Relaxed crystal structures

Co2TiSn (Fm-3m), relaxed in r2SCAN+rVV10:
{"group": "Fm-3m", "cell": {"a": 6.037}, "sites": [["Co", "8c", 0.25, 0.25, 0.25], ["Ti", "4a", 0, 0, 0], ["Sn", "4b", 0.5, 0.5, 0.5]]}

Co2ZnSn (Fm-3m), relaxed in r2SCAN+rVV10:
{"group": "Fm-3m", "cell": {"a": 5.939}, "sites": [["Co", "8c", 0.25, 0.25, 0.25], ["Zn", "4a", 0, 0, 0], ["Sn", "4b", 0.5, 0.5, 0.5]]}

Fe13Ge2 (P-1), relaxed in r2SCAN+rVV10:
{"group": "P-1", "cell": {"a": 4.703, "b": 6.406, "c": 6.491, "alpha": 66.79, "beta": 81.52, "gamma": 82.38}, "sites": [["Fe", "1a", 0, 0, 0], ["Fe", "2i", 0.1335, 0.8041, 0.4661], ["Fe", "2i", 0.1979, 0.2038, 0.1991], ["Fe", "2i", 0.2766, 0.6059, 0.9282], ["Fe", "2i", 0.3347, 0.0043, 0.6661], ["Fe", "2i", 0.4067, 0.3995, 0.3987], ["Fe", "2i", 0.4563, 0.8035, 0.131], ["Ge", "2i", 0.0718, 0.3973, 0.7436]]}

ZnGa2 (Fddd), relaxed in r2SCAN+rVV10:
{"group": "Fddd", "origin": 1, "cell": {"a": 9.654, "b": 4.29, "c": 9.618}, "sites": [["Zn", "8a", 0, 0, 0], ["Ga", "16e", 0.3357, 0, 0]]}
